Relaxed structures: Cu3Al with Fe on 4 of 18 Cu sites and Ga on 1 of 6 Al sites

The cell and atoms relaxed within their starting symmetry. The learned potential PET-MAD chose the sites of any additives.

The crystal (Al5Cu14Fe4Ga), relaxed in r2SCAN:
24
Lattice="6.115 0.0117 -0.0469 2.834 6.0773 0.0226 0.4104 1.3189 7.8813" pbc="T T T"
Cu 5.566 1.409 0.172
Cu 6.448 5.82 0.461
Al 3.915 5.548 0.866
Cu 1.97 3.892 1.114
Cu 5.569 3.615 1.501
Al 3.614 1.975 1.74
Cu 1.088 1.701 2.168
Cu 8.075 6.138 2.385
Fe 5.52 5.825 2.901
Fe 3.656 4.253 3.148
Al 7.185 3.93 3.45
Cu 5.218 2.309 3.694
Cu 2.711 2.027 4.144
Al 3.567 6.529 4.401
Cu 7.191 6.228 4.789
Fe 5.186 4.575 4.991
Fe 2.747 4.322 5.432
Cu 6.867 2.658 5.66
Al 4.328 2.396 6.11
Cu 5.213 6.819 6.349
Cu 8.808 6.571 6.759
Ga 6.854 4.905 6.988
Cu 4.31 4.648 7.45
Cu 2.376 2.956 7.657
